Relaxed structures: P6/mmm LaZn5(10-10) on Pmmn Cu3Sn(001)

4 cells of LaZn5(10-10) on 4 of Cu3Sn(001), with [1-213] along [110]; the film is strained by +2.2% and +1.1% in the plane and −1.5% along its normal. The learned potential PET-MAD placed the film on the substrate, for up to three pairs of terminations. DFT then relaxed up to 6 Å on each side of the interface, with the rest of the substrate held and the rest of the film rigid, and the same atoms of each slab alone.

The interface (72 Cu, 12 La, 24 Sn and 60 Zn atoms), relaxed in r2SCAN+rVV10:
168
Lattice="4.282 5.4595 0 -8.5639 10.9189 0 0 0 40.32" pbc="T T F"
Sn -2.142 5.46 6.916
Sn 2.14 5.46 6.916
Sn -6.424 10.92 6.916
Sn -2.142 10.92 6.916
Cu -2.141 2.729 7.319
Cu 2.141 2.728 7.319
Cu -6.423 8.188 7.319
Cu -2.141 8.188 7.319
Cu 0.002 1.388 7.84
Cu 0 4.071 7.842
Cu -4.28 6.847 7.84
Cu 0.002 6.847 7.84
Cu -4.282 9.53 7.842
Cu 0 9.53 7.842
Cu -4.28 12.307 7.84
Cu -4.282 14.99 7.842
Cu -2.141 4.147 9.363
Cu 2.141 4.147 9.363
Cu -2.141 6.771 9.363
Cu 2.141 6.771 9.363
Cu -6.423 9.606 9.363
Cu -2.141 9.606 9.363
Cu -6.423 12.231 9.363
Cu -2.141 12.231 9.363
Cu -0.001 0.001 9.984
Cu -4.283 5.46 9.984
Cu -0.001 5.46 9.984
Cu -4.283 10.92 9.984
Sn 0.002 2.73 10.218
Sn -4.28 8.189 10.218
Sn 0.002 8.189 10.218
Sn -4.28 13.649 10.218
Sn -2.141 5.46 11.722
Sn 2.141 5.46 11.722
Sn -6.423 10.919 11.722
Sn -2.141 10.919 11.722
Cu -2.141 2.73 11.907
Cu 2.141 2.73 11.907
Cu -6.423 8.189 11.907
Cu -2.141 8.189 11.907
Cu 0 1.378 12.6
Cu 0 4.081 12.6
Cu -4.282 6.838 12.6
Cu 0 6.838 12.6
Cu -4.282 9.541 12.6
Cu 0 9.541 12.6
Cu -4.282 12.297 12.6
Cu -4.282 15 12.6
Cu -2.141 4.108 14.085
Cu 2.141 4.108 14.085
Cu -2.141 6.811 14.085
Cu 2.141 6.811 14.085
Cu -6.423 9.568 14.085
Cu -2.141 9.568 14.085
Cu -6.423 12.27 14.085
Cu -2.141 12.27 14.085
Cu -0.006 5.468 14.738
Cu -8.537 10.91 14.731
Cu -4.292 10.909 14.722
Cu -0.021 10.936 14.749
Sn -0.002 2.727 14.93
Sn 0.014 8.204 14.926
Sn -4.33 8.2 14.996
Sn -4.25 13.625 14.985
Sn -2.17 5.44 16.446
Sn 2.169 5.443 16.427
Cu -2.146 8.288 16.47
Sn -6.387 10.896 16.536
Sn -2.212 10.976 16.513
Cu -6.397 13.593 16.597
Cu 2.114 8.216 16.652
Cu -6.422 8.224 16.848
Cu -0.012 6.8 17.203
Cu 0.016 1.48 17.293
Cu -0.012 4.002 17.297
Cu -4.261 14.949 17.295
Cu -4.357 6.813 17.373
Cu -0.024 9.573 17.352
Cu -4.282 9.466 17.493
Cu -4.284 12.331 17.526
Cu -2.245 7.038 18.518
Cu 2.13 4.023 18.695
Cu 2.145 6.798 18.717
Cu -2.092 9.578 18.834
Cu -2.139 4.123 18.869
Cu -6.436 12.321 18.869
Cu -2.116 12.27 18.971
Cu -6.329 9.793 19.16
Cu 0.053 5.363 19.346
Cu 4.22 5.532 19.274
Sn -0.044 7.973 19.56
Cu -4.012 10.81 19.646
Cu -0.115 10.895 19.695
Sn -4.226 13.9 19.811
Sn -0.029 2.689 19.884
Sn -4.274 8.147 19.923
Zn -2.054 6.044 20.604
Zn 2.12 5.327 20.783
Zn -5.477 11.932 21.105
Zn -3.039 3.877 21.283
La -1.722 8.726 22.231
La -2.416 12.628 22.18
Zn -4.684 9.915 22.276
La -8.058 11.264 22.285
Zn -3.72 5.964 22.431
Zn -5.81 14.081 22.376
Zn 1.693 7.218 22.497
La -0.35 4.499 22.55
Zn -5.291 11.995 23.812
Zn 2.284 5.174 23.92
Zn -4.22 7.954 23.922
Zn 1.081 9.26 23.896
Zn -6.105 9.622 24.527
Zn -3.392 10.34 24.596
Zn -0.729 10.993 24.638
Zn -4.404 14.351 24.615
Zn -1.2 2.143 24.674
Zn 1.43 2.763 24.661
Zn -2.323 6.214 24.668
Zn 0.31 6.899 24.675
Zn -1.524 8.618 25.413
Zn -7.935 11.308 25.429
Zn -2.56 12.698 25.402
Zn -0.427 4.513 25.558
Zn 0.102 2.463 26.964
La 2.242 5.186 26.963
Zn -0.968 6.558 26.964
La -4.181 7.916 26.963
La 1.171 9.281 26.963
Zn -2.039 10.652 26.964
La -5.252 12.011 26.963
Zn -3.109 14.747 26.964
Zn -0.435 4.512 28.475
Zn -1.506 8.607 28.475
Zn -7.928 11.337 28.475
Zn -2.576 12.701 28.475
Zn -1.227 2.125 29.233
Zn 1.423 2.8 29.233
Zn -2.297 6.219 29.233
Zn 0.353 6.894 29.233
Zn -6.07 9.624 29.233
Zn -3.368 10.314 29.233
Zn -0.718 10.989 29.233
Zn -4.438 14.408 29.233
Zn 2.236 5.192 30.021
Zn -4.187 7.922 30.021
Zn 1.165 9.287 30.021
Zn -5.258 12.016 30.021
Zn -3.654 5.872 31.442
Zn 1.698 7.237 31.442
Zn -4.725 9.967 31.442
Zn -5.795 14.062 31.442
La -0.438 4.507 31.601
La -1.508 8.601 31.601
La -7.931 11.331 31.601
La -2.579 12.696 31.601
Zn 2.237 5.188 33.194
Zn -4.186 7.917 33.194
Zn 1.166 9.282 33.194
Zn -5.257 12.012 33.194
Zn -1.162 2.139 33.554
Zn 1.348 2.774 33.56
Zn -2.232 6.233 33.554
Zn 0.278 6.869 33.56
Zn -6.145 9.598 33.56
Zn -3.303 10.328 33.554
Zn -0.793 10.963 33.56
Zn -4.373 14.422 33.554

The strained slab of P6/mmm LaZn5(10-10) alone (12 La and 60 Zn atoms), relaxed in r2SCAN+rVV10:
72
Lattice="4.282 5.4595 0 -8.5639 10.9189 0 0 0 25.92" pbc="T T F"
Zn -2.27 6.052 6.359
Zn 2.29 5.203 6.753
Zn 1.203 9.194 6.829
Zn -5.182 11.949 6.909
La -0.34 4.483 8.238
Zn 1.732 7.203 8.202
La -1.595 8.612 8.229
Zn -5.771 14.047 8.175
Zn -3.877 5.841 8.275
Zn -4.726 9.947 8.297
La -7.93 11.331 8.285
La -2.512 12.736 8.255
Zn -4.179 7.923 9.734
Zn 1.178 9.274 9.719
Zn 2.262 5.181 9.763
Zn -5.227 12.043 9.768
Zn -2.276 6.201 10.425
Zn -1.219 2.135 10.462
Zn 1.423 2.784 10.468
Zn 0.337 6.897 10.453
Zn -6.093 9.642 10.501
Zn -3.365 10.336 10.49
Zn -0.749 10.971 10.546
Zn -4.424 14.412 10.466
Zn -0.443 4.514 11.307
Zn -1.531 8.583 11.321
Zn -7.952 11.338 11.338
Zn -2.594 12.709 11.325
Zn 0.085 2.463 12.822
La 2.224 5.187 12.822
Zn -0.986 6.558 12.822
La -4.199 7.917 12.822
La 1.154 9.281 12.822
Zn -2.056 10.653 12.822
La -5.269 12.011 12.822
Zn -3.127 14.747 12.822
Zn -0.452 4.513 14.334
Zn -1.523 8.607 14.334
Zn -7.946 11.337 14.334
Zn -2.593 12.702 14.334
Zn -1.244 2.125 15.092
Zn 1.406 2.8 15.091
Zn -2.315 6.22 15.092
Zn 0.336 6.895 15.091
Zn -6.087 9.624 15.091
Zn -3.385 10.314 15.092
Zn -0.735 10.989 15.091
Zn -4.456 14.409 15.092
Zn 2.218 5.192 15.879
Zn -4.205 7.922 15.879
Zn 1.148 9.287 15.879
Zn -5.275 12.017 15.879
Zn -3.672 5.873 17.3
Zn 1.681 7.238 17.3
Zn -4.742 9.967 17.3
Zn -5.813 14.062 17.3
La -0.455 4.507 17.459
La -1.526 8.602 17.459
La -7.949 11.332 17.459
La -2.596 12.697 17.459
Zn 2.219 5.188 19.053
Zn -4.204 7.918 19.053
Zn 1.149 9.283 19.053
Zn -5.274 12.012 19.053
Zn -1.179 2.139 19.412
Zn 1.331 2.775 19.419
Zn -2.25 6.234 19.412
Zn 0.26 6.869 19.419
Zn -6.163 9.599 19.419
Zn -3.32 10.328 19.412
Zn -0.81 10.964 19.419
Zn -4.391 14.423 19.412

The interface (72 Cu, 12 La, 24 Sn and 60 Zn atoms), relaxed in r2SCAN+rVV10:
168
Lattice="4.282 5.4595 0 -8.5639 10.9189 0 0 0 40.32" pbc="T T F"
Sn -2.142 5.46 6.728
Sn 2.14 5.46 6.728
Sn -6.424 10.92 6.728
Sn -2.142 10.92 6.728
Cu -2.141 2.729 7.131
Cu 2.141 2.728 7.131
Cu -6.423 8.188 7.131
Cu -2.141 8.188 7.131
Cu 0.002 1.388 7.651
Cu 0 4.071 7.654
Cu -4.28 6.847 7.651
Cu 0.002 6.847 7.651
Cu -4.282 9.53 7.654
Cu 0 9.53 7.654
Cu -4.28 12.307 7.651
Cu -4.282 14.99 7.654
Cu -2.141 4.147 9.174
Cu 2.141 4.147 9.174
Cu -2.141 6.771 9.175
Cu 2.141 6.771 9.175
Cu -6.423 9.606 9.174
Cu -2.141 9.606 9.174
Cu -6.423 12.231 9.175
Cu -2.141 12.231 9.175
Cu -0.001 0.001 9.796
Cu -4.283 5.46 9.796
Cu -0.001 5.46 9.796
Cu -4.283 10.92 9.796
Sn 0.002 2.73 10.03
Sn -4.28 8.189 10.03
Sn 0.002 8.189 10.03
Sn -4.28 13.649 10.03
Sn -2.141 5.46 11.533
Sn 2.141 5.46 11.533
Sn -6.423 10.919 11.533
Sn -2.141 10.919 11.533
Cu -2.141 2.73 11.719
Cu 2.141 2.73 11.719
Cu -6.423 8.189 11.719
Cu -2.141 8.189 11.719
Cu 0 1.378 12.411
Cu 0 4.081 12.411
Cu -4.282 6.838 12.411
Cu 0 6.838 12.411
Cu -4.282 9.541 12.411
Cu 0 9.541 12.411
Cu -4.282 12.297 12.411
Cu -4.282 15 12.411
Cu -2.141 4.108 13.897
Cu 2.141 4.108 13.897
Cu -2.141 6.811 13.897
Cu 2.141 6.811 13.897
Cu -6.423 9.568 13.897
Cu -2.141 9.568 13.897
Cu -6.423 12.27 13.897
Cu -2.141 12.27 13.897
Cu 0.014 0.021 14.558
Cu 0 5.46 14.551
Cu -4.282 10.92 14.567
Cu -0.012 10.899 14.557
Sn -4.297 8.143 14.72
Sn -4.267 13.697 14.72
Sn 0.003 2.735 14.776
Sn -0.001 8.186 14.777
Sn -2.168 5.415 16.278
Sn 2.171 5.51 16.277
Sn -2.166 10.873 16.298
Sn -6.394 10.969 16.301
Cu -2.139 2.732 16.522
Cu 2.134 2.795 16.48
Cu -2.13 8.129 16.476
Cu -6.42 8.192 16.608
Cu -4.26 9.358 16.963
Cu -4.298 12.483 16.963
Cu 0.006 4.12 17.128
Cu 0 6.807 17.131
Cu 0.034 1.462 17.162
Cu -4.302 6.751 17.164
Cu -0.03 9.464 17.168
Cu -4.255 15.092 17.164
Cu 2.235 4.237 18.621
Cu -2.224 6.694 18.621
Cu -2.159 4.095 18.724
Cu 2.165 6.832 18.728
Cu -6.472 9.822 18.695
Cu -4.276 10.921 18.738
Cu -2.082 12.021 18.689
Cu -2.207 9.477 18.791
Cu -6.345 12.366 18.797
Cu 0.03 0.152 19.305
Cu 0 5.463 19.343
Cu -0.019 10.78 19.315
Sn -4.497 8.27 19.395
Sn -4.056 13.574 19.392
Sn 0.157 2.87 19.525
Sn -0.144 8.058 19.533
Zn -6.412 8.207 21.512
Zn -1.035 9.752 21.516
La -4.263 10.93 21.512
Zn -7.486 12.114 21.505
La 2.965 4.166 21.634
La -2.927 6.786 21.638
La -2.126 2.753 21.722
Zn 0.021 5.479 21.806
Zn -6.969 10.213 23.084
Zn -1.562 11.66 23.082
Zn 0.507 3.337 23.2
Zn -0.469 7.617 23.204
Zn -2.403 9.261 23.801
Zn -6.121 12.613 23.798
Zn -0.26 0.995 23.891
Zn -5.059 8.56 23.858
Zn 0.302 9.963 23.896
Zn -3.464 13.313 23.856
Zn -1.324 5.143 23.97
Zn 1.37 5.815 23.967
Zn -4.259 10.939 24.634
Zn -3.221 6.883 24.72
Zn -5.293 14.995 24.715
Zn -2.116 2.75 24.805
La 0.587 3.418 26.222
Zn -2.667 4.813 26.232
Zn 2.714 6.146 26.231
La -0.536 7.54 26.224
Zn -3.714 8.915 26.208
La -6.914 10.257 26.218
La -1.601 11.618 26.217
Zn -4.803 12.965 26.207
Zn -2.118 2.752 27.733
Zn -3.188 6.846 27.733
Zn -4.258 10.941 27.733
Zn -5.329 15.036 27.733
Zn -0.243 1.043 28.532
Zn -1.313 5.138 28.532
Zn 1.363 5.818 28.528
Zn -5.059 8.548 28.528
Zn -2.384 9.232 28.532
Zn 0.293 9.913 28.528
Zn -6.13 12.643 28.528
Zn -3.454 13.327 28.532
Zn 0.558 3.432 29.292
Zn -0.512 7.526 29.292
Zn -6.935 10.256 29.292
Zn -1.583 11.621 29.292
La -2.115 2.744 30.773
Zn 0.021 5.476 30.811
La -3.186 6.838 30.773
Zn -6.402 8.206 30.811
Zn -1.049 9.571 30.811
La -4.256 10.933 30.773
Zn -7.472 12.301 30.811
La -5.327 15.028 30.773
Zn 0.56 3.426 32.588
Zn -0.511 7.521 32.588
Zn -6.934 10.25 32.588
Zn -1.581 11.615 32.588
Zn -0.327 1.016 32.935
Zn -1.398 5.111 32.935
Zn 1.441 5.834 32.937
Zn -4.982 8.564 32.937
Zn -2.468 9.205 32.935
Zn 0.37 9.928 32.937
Zn -6.053 12.658 32.937
Zn -3.539 13.3 32.935
Zn -2.12 2.742 33.729
Zn -3.191 6.836 33.729
Zn -4.261 10.931 33.729
Zn -5.332 15.025 33.729

The strained slab of P6/mmm LaZn5(10-10) alone (12 La and 60 Zn atoms), relaxed in r2SCAN+rVV10:
72
Lattice="4.282 5.4595 0 -8.5639 10.9189 0 0 0 25.6" pbc="T T F"
La -2.116 2.757 6.797
Zn 0.022 5.482 6.787
La -3.187 6.85 6.796
Zn -6.403 8.211 6.788
Zn -1.049 9.577 6.784
La -4.259 10.948 6.797
Zn -7.463 12.31 6.787
La -5.331 15.035 6.797
Zn 0.559 3.436 8.172
Zn -0.511 7.532 8.168
Zn -6.936 10.26 8.169
Zn -1.58 11.624 8.17
Zn -0.28 1.041 8.988
Zn -1.352 5.137 8.989
Zn 1.412 5.835 8.982
Zn -5.012 8.566 8.982
Zn -2.421 9.231 8.991
Zn 0.34 9.929 8.982
Zn -6.082 12.659 8.987
Zn -3.493 13.325 8.991
Zn -2.105 2.758 9.841
Zn -3.177 6.852 9.841
Zn -4.246 10.947 9.842
Zn -5.317 15.042 9.842
La 0.572 3.439 11.264
Zn -2.644 4.805 11.303
Zn 2.709 6.17 11.303
La -0.498 7.533 11.263
Zn -3.715 8.899 11.304
La -6.921 10.263 11.263
La -1.569 11.629 11.263
Zn -4.785 12.994 11.304
Zn -2.105 2.76 12.8
Zn -3.176 6.854 12.8
Zn -4.246 10.949 12.8
Zn -5.317 15.044 12.8
Zn -0.23 1.051 13.599
Zn -1.301 5.146 13.599
Zn 1.376 5.827 13.595
Zn -5.047 8.556 13.595
Zn -2.371 9.24 13.599
Zn 0.305 9.921 13.595
Zn -6.118 12.651 13.595
Zn -3.442 13.335 13.599
Zn 0.57 3.44 14.359
Zn -0.5 7.535 14.359
Zn -6.923 10.264 14.359
Zn -1.57 11.629 14.359
La -2.103 2.752 15.84
La -3.173 6.846 15.84
La -4.244 10.941 15.84
La -5.314 15.036 15.84
Zn 0.034 5.484 15.879
Zn -6.389 8.214 15.879
Zn -1.037 9.579 15.879
Zn -7.46 12.309 15.879
Zn 0.572 3.434 17.656
Zn -0.498 7.529 17.656
Zn -6.921 10.258 17.656
Zn -1.569 11.623 17.656
Zn -0.315 1.024 18.002
Zn -1.385 5.119 18.002
Zn 1.453 5.842 18.004
Zn -4.97 8.572 18.004
Zn -2.456 9.213 18.002
Zn 0.382 9.937 18.004
Zn -6.04 12.666 18.004
Zn -3.526 13.308 18.002
Zn -2.108 2.75 18.796
Zn -3.178 6.844 18.796
Zn -4.249 10.939 18.796
Zn -5.319 15.034 18.796

The interface (72 Cu, 12 La, 24 Sn and 60 Zn atoms), relaxed in r2SCAN+rVV10:
168
Lattice="4.282 5.4595 0 -8.5639 10.9189 0 0 0 40.32" pbc="T T F"
Sn -2.142 5.46 7.039
Sn 2.14 5.46 7.039
Sn -6.424 10.92 7.039
Sn -2.142 10.92 7.039
Cu -2.141 2.729 7.442
Cu 2.141 2.728 7.442
Cu -6.423 8.188 7.442
Cu -2.141 8.188 7.442
Cu 0.002 1.388 7.963
Cu 0 4.071 7.965
Cu -4.28 6.847 7.963
Cu 0.002 6.847 7.963
Cu -4.282 9.53 7.965
Cu 0 9.53 7.965
Cu -4.28 12.307 7.963
Cu -4.282 14.99 7.965
Cu -2.141 4.147 9.486
Cu 2.141 4.147 9.486
Cu -2.141 6.771 9.486
Cu 2.141 6.771 9.486
Cu -6.423 9.606 9.486
Cu -2.141 9.606 9.486
Cu -6.423 12.231 9.486
Cu -2.141 12.231 9.486
Cu -0.001 0.001 10.107
Cu -4.283 5.46 10.107
Cu -0.001 5.46 10.107
Cu -4.283 10.92 10.107
Sn 0.002 2.73 10.341
Sn -4.28 8.189 10.341
Sn 0.002 8.189 10.341
Sn -4.28 13.649 10.341
Sn -2.141 5.46 11.845
Sn 2.141 5.46 11.845
Sn -6.423 10.919 11.845
Sn -2.141 10.919 11.845
Cu -2.141 2.73 12.03
Cu 2.141 2.73 12.03
Cu -6.423 8.189 12.03
Cu -2.141 8.189 12.03
Cu 0 1.378 12.723
Cu 0 4.081 12.723
Cu -4.282 6.838 12.723
Cu 0 6.838 12.723
Cu -4.282 9.541 12.723
Cu 0 9.541 12.723
Cu -4.282 12.297 12.723
Cu -4.282 15 12.723
Cu -2.141 4.108 14.209
Cu 2.141 4.108 14.209
Cu -2.141 6.811 14.209
Cu 2.141 6.811 14.209
Cu -6.423 9.568 14.209
Cu -2.141 9.568 14.209
Cu -6.423 12.27 14.209
Cu -2.141 12.27 14.209
Cu -4.294 10.917 14.845
Cu -0.001 0.006 14.858
Cu 0 5.455 14.859
Cu 0.004 10.909 14.869
Sn 0.018 2.737 15.134
Sn -4.277 8.176 15.058
Sn 0.014 8.19 15.104
Sn -4.321 13.646 15.104
Sn -2.137 5.45 16.584
Sn 2.143 5.485 16.58
Sn -6.407 10.924 16.587
Sn -2.182 10.893 16.56
Cu -2.133 8.178 16.742
Cu -2.164 13.563 16.665
Cu -2.111 2.794 16.865
Cu 2.113 2.725 16.971
Cu -4.283 9.452 17.42
Cu 0.008 1.364 17.484
Cu -0.013 4.163 17.517
Cu -4.325 6.793 17.459
Cu 0.032 6.859 17.488
Cu 0.012 9.559 17.481
Cu -4.301 12.354 17.53
Cu -4.311 15.009 17.474
Cu -6.464 9.355 18.727
Cu -2.138 6.8 18.831
Cu 2.166 6.872 18.94
Cu -2.177 9.57 18.894
Cu 2.187 4.317 18.984
Cu -2.2 12.158 18.997
Cu -6.423 12.034 19.088
Cu -2.053 4.195 19.231
Cu -4.366 10.817 19.567
Cu 4.216 5.492 19.718
Cu 0.006 10.896 19.693
Sn 0.279 2.8 19.801
Cu 0.081 5.559 19.777
Sn -4.353 8.114 19.804
Sn -0.033 8.24 19.826
Sn -4.364 13.685 19.96
Zn -6.527 10.18 20.919
Zn -2.453 10.681 21.099
Zn -2.143 6.246 21.174
Zn 2.505 7.549 21.263
Zn 2.337 5.081 21.524
Zn -4.827 11.976 22.032
Zn -2.336 13.079 22.041
Zn 0.431 0.735 22.114
Zn -0.433 4.488 22.089
Zn -2.989 4.032 22.177
Zn -1.308 8.728 22.282
Zn -3.712 8.259 22.355
Zn 0.453 6.894 22.543
Zn -0.414 11.28 22.532
Zn 1.631 2.932 22.643
Zn -5.68 9.793 23.116
La -4.289 14.605 24.084
Zn 1.065 4.953 24.222
Zn -6.45 11.92 24.211
La -1.125 2.256 24.327
La -2.088 6.324 24.331
Zn -5.223 7.692 24.342
La -3.006 10.597 24.31
Zn 0.059 9.092 24.386
Zn 1.68 2.976 25.793
Zn 0.566 7.016 25.824
Zn -5.859 9.822 25.759
Zn -0.44 11.165 25.86
Zn -2.896 3.994 26.602
Zn -0.219 4.675 26.598
Zn 2.457 5.359 26.602
Zn -3.966 8.089 26.602
Zn -1.29 8.77 26.598
Zn -7.713 11.499 26.598
Zn -5.037 12.184 26.602
Zn -2.36 12.864 26.598
Zn -1.026 2.289 27.397
Zn -2.096 6.383 27.397
Zn -3.167 10.478 27.397
Zn -4.237 14.573 27.397
La 1.652 2.966 28.873
Zn -1.559 4.337 28.856
Zn 3.794 5.702 28.856
La 0.582 7.061 28.873
Zn -2.629 8.431 28.856
La -5.841 9.79 28.873
La -0.489 11.155 28.873
Zn -3.7 12.526 28.856
Zn -1.025 2.29 30.326
Zn -2.095 6.385 30.326
Zn -3.166 10.48 30.326
Zn -4.236 14.574 30.326
Zn -2.853 4.006 31.148
Zn 2.499 5.371 31.148
Zn -3.924 8.101 31.148
Zn -4.994 12.195 31.148
Zn -0.273 4.663 31.161
Zn -1.343 8.758 31.161
Zn -7.766 11.488 31.161
Zn -2.413 12.853 31.161
Zn 1.654 2.973 31.944
Zn 0.584 7.067 31.944
Zn -5.839 9.797 31.944
Zn -0.487 11.162 31.944
Zn 1.113 5.017 33.327
Zn -5.31 7.747 33.327
Zn 0.042 9.112 33.327
Zn -6.381 11.841 33.327
La -1.022 2.285 33.383
La -2.093 6.38 33.383
La -3.163 10.474 33.383
La -4.234 14.569 33.383

The strained slab of P6/mmm LaZn5(10-10) alone (12 La and 60 Zn atoms), relaxed in r2SCAN+rVV10:
72
Lattice="4.282 5.4595 0 -8.5639 10.9189 0 0 0 25.6" pbc="T T F"
Zn -1.028 2.274 6.773
Zn -2.1 6.368 6.773
Zn -3.17 10.463 6.773
Zn -4.24 14.558 6.773
Zn 1.648 2.957 7.541
Zn -2.868 3.988 7.464
Zn -0.259 4.654 7.465
Zn 2.484 5.354 7.464
Zn 0.577 7.051 7.544
Zn -3.94 8.083 7.464
Zn -1.331 8.748 7.465
Zn -5.846 9.781 7.536
Zn -0.493 11.145 7.541
Zn -7.752 11.479 7.465
Zn -5.01 12.178 7.464
Zn -2.4 12.843 7.464
Zn 1.113 5.005 9.673
Zn -5.311 7.734 9.674
Zn 0.042 9.099 9.673
La -3.17 10.464 9.75
Zn -6.381 11.829 9.674
La -4.239 14.559 9.75
La -1.028 2.275 9.75
La -2.099 6.37 9.75
Zn 1.648 2.958 11.197
Zn 0.578 7.052 11.197
Zn -5.845 9.782 11.197
Zn -0.493 11.146 11.197
Zn -2.903 3.982 12.012
Zn -0.226 4.663 12.008
Zn 2.45 5.347 12.012
Zn -3.973 8.077 12.012
Zn -1.297 8.757 12.008
Zn -7.72 11.487 12.008
Zn -5.044 12.171 12.012
Zn -2.367 12.852 12.008
Zn -1.032 2.277 12.807
Zn -2.103 6.371 12.807
Zn -3.173 10.466 12.807
Zn -4.244 14.56 12.807
La 1.645 2.954 14.283
Zn -1.566 4.324 14.266
Zn 3.787 5.689 14.266
La 0.575 7.048 14.283
Zn -2.636 8.419 14.266
La -5.848 9.778 14.283
La -0.496 11.143 14.283
Zn -3.707 12.514 14.266
Zn -1.032 2.278 15.736
Zn -2.102 6.373 15.736
Zn -3.173 10.467 15.736
Zn -4.243 14.562 15.736
Zn -2.86 3.994 16.558
Zn -0.279 4.651 16.571
Zn 2.492 5.359 16.558
Zn -3.931 8.088 16.558
Zn -1.35 8.746 16.571
Zn -7.773 11.475 16.571
Zn -5.001 12.183 16.558
Zn -2.42 12.84 16.571
Zn 1.647 2.961 17.354
Zn 0.577 7.055 17.354
Zn -5.846 9.785 17.354
Zn -0.494 11.15 17.354
Zn 1.106 5.005 18.737
Zn -5.317 7.734 18.737
Zn 0.035 9.099 18.737
Zn -6.388 11.829 18.737
La -1.029 2.273 18.793
La -2.1 6.367 18.793
La -3.17 10.462 18.793
La -4.241 14.557 18.793
